Relaxed structures: Fm-3m BaSe(100) on P42/ncm AuBr(001)

4 cells of BaSe(100) on 5 of AuBr(001), with [01-1] along [120]; the film is strained by +0.1% and +0.1% in the plane and +0.2% along its normal. The learned potential PET-MAD placed the film on the substrate, for up to three pairs of terminations. DFT then relaxed up to 6 Å on each side of the interface, with the rest of the substrate held and the rest of the film rigid, and the same atoms of each slab alone.

The interface (30 Au, 24 Ba, 30 Br and 24 Se atoms), relaxed in r2SCAN+rVV10:
108
Lattice="4.1836 8.3673 0 -8.3673 4.1836 0 0 0 50.4" pbc="T T F"
Br 0.002 2.089 7.072
Br -4.181 6.273 7.072
Br 0.002 6.273 7.072
Br -4.181 10.457 7.072
Br 0.002 10.457 7.072
Au -5.226 3.131 9.067
Au -1.042 3.131 9.067
Au -7.319 5.225 9.065
Au -3.136 5.225 9.065
Au 1.048 5.225 9.065
Au -5.226 7.314 9.067
Au -1.042 7.314 9.067
Au 3.141 7.314 9.067
Au -3.136 9.409 9.065
Au 1.048 9.409 9.065
Br -6.273 4.176 11.051
Br -2.089 4.176 11.051
Br -6.273 8.36 11.051
Br -2.089 8.36 11.051
Br 2.095 8.36 11.051
Br -4.184 2.092 13.354
Br 0 2.092 13.354
Br -4.184 6.276 13.354
Br 0 6.276 13.354
Br -4.184 10.459 13.354
Au -1.046 1.046 15.34
Au -3.138 3.138 15.34
Au 1.046 3.138 15.34
Au -5.23 5.23 15.34
Au -1.046 5.23 15.34
Au -3.138 7.321 15.34
Au 1.046 7.321 15.34
Au -5.23 9.413 15.34
Au -1.046 9.413 15.34
Au -3.138 11.505 15.34
Br -6.276 4.184 17.326
Br -2.092 4.184 17.326
Br 2.092 4.184 17.326
Br -2.092 8.367 17.326
Br 2.092 8.367 17.326
Br 0.037 2.085 19.617
Br -0.01 6.247 19.596
Br -4.197 6.286 19.648
Br -4.169 10.448 19.617
Br -4.187 2.114 19.661
Au -1.02 3.124 21.591
Au -5.263 3.162 21.64
Au -7.309 5.219 21.633
Au -3.142 5.223 21.615
Au 1.042 5.232 21.588
Au -1.056 7.33 21.575
Au 3.141 7.318 21.581
Au -5.242 7.354 21.633
Au -3.078 9.385 21.584
Au 1.063 9.387 21.604
Br -2.18 4.045 23.582
Br 2.159 4.317 23.623
Br -2.098 8.303 23.624
Br 2.138 8.369 23.609
Br -6.252 4.256 23.674
Se -0.65 1.791 26.842
Ba -5.89 6.99 26.839
Ba 0.394 9.111 26.809
Ba -3.797 11.205 26.8
Se -4.819 3.867 26.869
Ba -1.672 4.935 26.886
Se 1.445 5.971 26.858
Se -2.757 8.065 26.903
Ba -0.65 1.781 30.101
Ba -4.834 3.873 30.113
Se -1.692 4.925 30.124
Ba 1.451 5.972 30.108
Se -5.879 7.013 30.104
Ba -2.741 8.069 30.128
Se 0.398 9.105 30.091
Se -3.785 11.202 30.088
Se -0.648 1.786 33.418
Se -4.831 3.878 33.418
Ba -1.694 4.924 33.418
Se 1.444 5.97 33.418
Ba -5.877 7.015 33.418
Se -2.74 8.061 33.418
Ba 0.398 9.107 33.418
Ba -3.785 11.199 33.418
Ba -0.648 1.786 36.731
Ba -4.831 3.878 36.731
Se -1.694 4.924 36.731
Ba 1.444 5.97 36.731
Se -5.877 7.015 36.731
Ba -2.74 8.061 36.731
Se 0.398 9.107 36.731
Se -3.785 11.199 36.731
Se -0.647 1.788 40.044
Se -4.83 3.88 40.044
Ba -1.691 4.926 40.049
Se 1.445 5.972 40.044
Ba -5.874 7.018 40.049
Se -2.738 8.064 40.044
Ba 0.401 9.11 40.049
Ba -3.782 11.201 40.049
Ba -0.646 1.785 43.277
Ba -4.83 3.877 43.277
Se -1.692 4.923 43.3
Ba 1.446 5.969 43.277
Se -5.876 7.015 43.3
Ba -2.738 8.061 43.277
Se 0.4 9.107 43.3
Se -3.784 11.199 43.3

The strained slab of Fm-3m BaSe(100) alone (24 Ba and 24 Se atoms), relaxed in r2SCAN+rVV10:
48
Lattice="4.1836 8.3673 0 -8.3673 4.1836 0 0 0 30.24" pbc="T T F"
Se -0.644 1.785 6.893
Se -4.828 3.878 6.892
Ba -1.69 4.925 6.916
Se 1.448 5.969 6.893
Ba -5.874 7.013 6.915
Se -2.735 8.06 6.892
Ba 0.403 9.106 6.915
Ba -3.781 11.197 6.915
Ba -0.645 1.786 10.147
Ba -4.829 3.879 10.147
Ba 1.447 5.97 10.146
Ba -2.736 8.064 10.146
Se -1.692 4.926 10.152
Se -5.875 7.018 10.152
Se 0.401 9.109 10.152
Se -3.782 11.201 10.151
Se -0.645 1.786 13.466
Se -4.829 3.877 13.466
Ba -1.691 4.923 13.466
Se 1.446 5.969 13.466
Ba -5.875 7.015 13.466
Se -2.737 8.061 13.466
Ba 0.401 9.107 13.466
Ba -3.783 11.199 13.466
Ba -0.645 1.786 16.779
Ba -4.829 3.877 16.779
Se -1.691 4.923 16.779
Ba 1.446 5.969 16.779
Se -5.875 7.015 16.779
Ba -2.737 8.061 16.779
Se 0.401 9.107 16.779
Se -3.783 11.199 16.779
Se -0.644 1.788 20.092
Se -4.828 3.88 20.092
Ba -1.688 4.926 20.097
Se 1.448 5.972 20.092
Ba -5.872 7.018 20.097
Se -2.736 8.064 20.092
Ba 0.404 9.109 20.097
Ba -3.78 11.201 20.097
Ba -0.644 1.785 23.325
Ba -4.827 3.877 23.325
Se -1.69 4.923 23.348
Ba 1.448 5.968 23.325
Se -5.873 7.015 23.348
Ba -2.736 8.06 23.325
Se 0.402 9.107 23.348
Se -3.781 11.198 23.348
